Relaxed structures: Fd-3m SrPd2(111) on P21/c MoO2(010)

1 cell of SrPd2(111) on 1 of MoO2(010), with [1-10] along [100]; the film is strained by +1.8% and −0.4% in the plane and −0.5% along its normal. The learned potential PET-MAD placed the film on the substrate, for up to three pairs of terminations. DFT then relaxed up to 6 Å on each side of the interface, with the rest of the substrate held and the rest of the film rigid, and the same atoms of each slab alone.

The interface (10 Mo, 20 O, 12 Pd and 6 Sr atoms), relaxed in r2SCAN+rVV10:
48
Lattice="5.5338 0 0 -2.6986 4.8711 0 0 0 40.32" pbc="T T F"
O 0.161 0.01 7.075
O -0.855 2.703 7.369
Mo 4.905 1.095 8.421
Mo -1.967 3.765 8.518
O 3.235 1.938 9.287
O 1.826 4.236 9.352
O 0.453 1.832 9.744
O -0.8 4.432 9.815
Mo 2.061 1.383 10.837
Mo 0.754 3.479 10.898
O 3.636 0.439 11.778
O 2.386 3.035 11.892
O 0.956 0.585 12.198
O -0.492 2.874 12.285
Mo 4.865 1.039 13.239
Mo -2.03 3.832 13.316
O 3.322 1.989 14.227
O 1.863 4.268 14.335
O 0.443 1.829 14.657
O -0.804 4.418 14.764
Mo 2.084 1.4 15.654
Mo 0.763 3.47 15.733
O 3.656 0.465 16.663
O 2.421 3.023 16.789
O 0.977 0.638 17.149
O -0.411 2.959 17.267
Mo 4.8 1.037 18.037
Mo -2.05 3.84 18.147
O 1.747 4.25 19.144
O 3.989 2.194 19.34
Pd 0.245 0.042 20.639
Sr 0.266 3.208 20.742
Pd 1.703 0.873 22.687
Pd 4.441 0.873 22.825
Pd 3.094 3.291 22.799
Sr 0.313 3.31 24.311
Pd 3.013 1.682 25.002
Sr 0.244 0.069 25.491
Pd 2.983 0.059 27.212
Pd -1.135 2.5 27.215
Pd 1.635 2.495 27.212
Sr 0.22 0.063 28.897
Pd 0.253 3.318 29.454
Sr 2.994 1.702 29.953
Pd 0.227 1.682 31.683
Pd -1.13 4.141 31.689
Pd 1.657 4.144 31.684
Sr 2.996 1.695 33.283

The strained slab of Fd-3m SrPd2(111) alone (12 Pd and 6 Sr atoms), relaxed in r2SCAN+rVV10:
18
Lattice="5.5338 0 0 -2.6986 4.8711 0 0 0 25.92" pbc="T T F"
Pd 0.257 0.055 6.615
Sr 0.305 3.289 6.864
Pd 1.655 0.883 8.747
Pd 4.396 0.881 8.747
Pd 3.058 3.294 8.745
Sr 0.287 3.313 10.364
Pd 3.025 1.699 10.978
Sr 0.23 0.08 11.484
Pd 2.995 0.082 13.201
Pd -1.123 2.523 13.205
Pd 1.647 2.518 13.201
Sr 0.231 0.086 14.886
Pd 0.265 3.341 15.444
Sr 3.005 1.724 15.942
Pd 0.239 1.705 17.672
Pd -1.119 4.164 17.678
Pd 1.669 4.167 17.673
Sr 3.008 1.718 19.273

The interface (10 Mo, 20 O, 12 Pd and 6 Sr atoms), relaxed in r2SCAN+rVV10:
48
Lattice="5.5338 0 0 -2.6986 4.8711 0 0 0 40.32" pbc="T T F"
O 0.161 0.01 6.557
O -0.855 2.703 6.851
Mo 4.905 1.095 7.904
Mo -1.967 3.765 8
O 3.235 1.938 8.77
O 1.826 4.236 8.835
O 0.453 1.832 9.227
O -0.8 4.432 9.298
Mo 2.061 1.383 10.32
Mo 0.754 3.479 10.38
O 3.636 0.439 11.261
O 2.386 3.035 11.374
O 0.956 0.585 11.681
O -0.492 2.874 11.768
Mo 4.865 1.039 12.722
Mo -2.03 3.832 12.798
O 3.308 1.981 13.73
O 1.862 4.269 13.811
O 0.425 1.817 14.166
O -0.813 4.406 14.288
Mo 2.069 1.385 15.145
Mo 0.805 3.48 15.192
O 3.653 0.49 16.207
O 2.44 3.02 16.278
O 1.03 0.633 16.784
O -0.278 2.974 16.833
Mo 4.812 1.173 17.494
Mo -1.983 3.678 17.59
O 3.972 2.262 18.927
O 2.575 4.77 18.925
Sr 4.201 0.872 20.885
Pd 1.366 0.905 22.821
Pd 0.019 3.324 22.813
Pd 2.772 3.32 22.837
Sr 4.125 0.899 24.399
Pd -1.364 4.158 25.031
Sr 1.368 2.541 25.553
Pd -0.052 0.112 27.244
Pd 2.712 0.116 27.248
Pd -1.402 2.547 27.245
Sr 1.364 2.555 28.936
Pd 4.102 0.935 29.459
Sr -1.394 4.193 30.057
Pd -0.055 1.755 31.662
Pd 2.729 1.753 31.661
Pd 1.369 4.2 31.667
Sr -1.405 4.207 33.546
Pd 1.344 2.568 33.794

The strained slab of Fd-3m SrPd2(111) alone (12 Pd and 6 Sr atoms), relaxed in r2SCAN+rVV10:
18
Lattice="5.5338 0 0 -2.6986 4.8711 0 0 0 25.92" pbc="T T F"
Sr 4.038 0.949 6.629
Pd 1.275 0.954 8.247
Pd -0.068 3.377 8.232
Pd 2.687 3.378 8.245
Sr 4.045 0.944 9.979
Pd -1.446 4.199 10.472
Sr 1.288 2.583 11.033
Pd 5.407 0.147 12.72
Pd 2.637 0.152 12.724
Pd 4.057 2.583 12.721
Sr 1.289 2.591 14.412
Pd 4.027 0.971 14.935
Sr -1.469 4.229 15.533
Pd -0.13 1.791 17.138
Pd 2.654 1.789 17.137
Pd 1.294 4.236 17.142
Sr -1.48 4.243 19.022
Pd 1.269 2.604 19.269
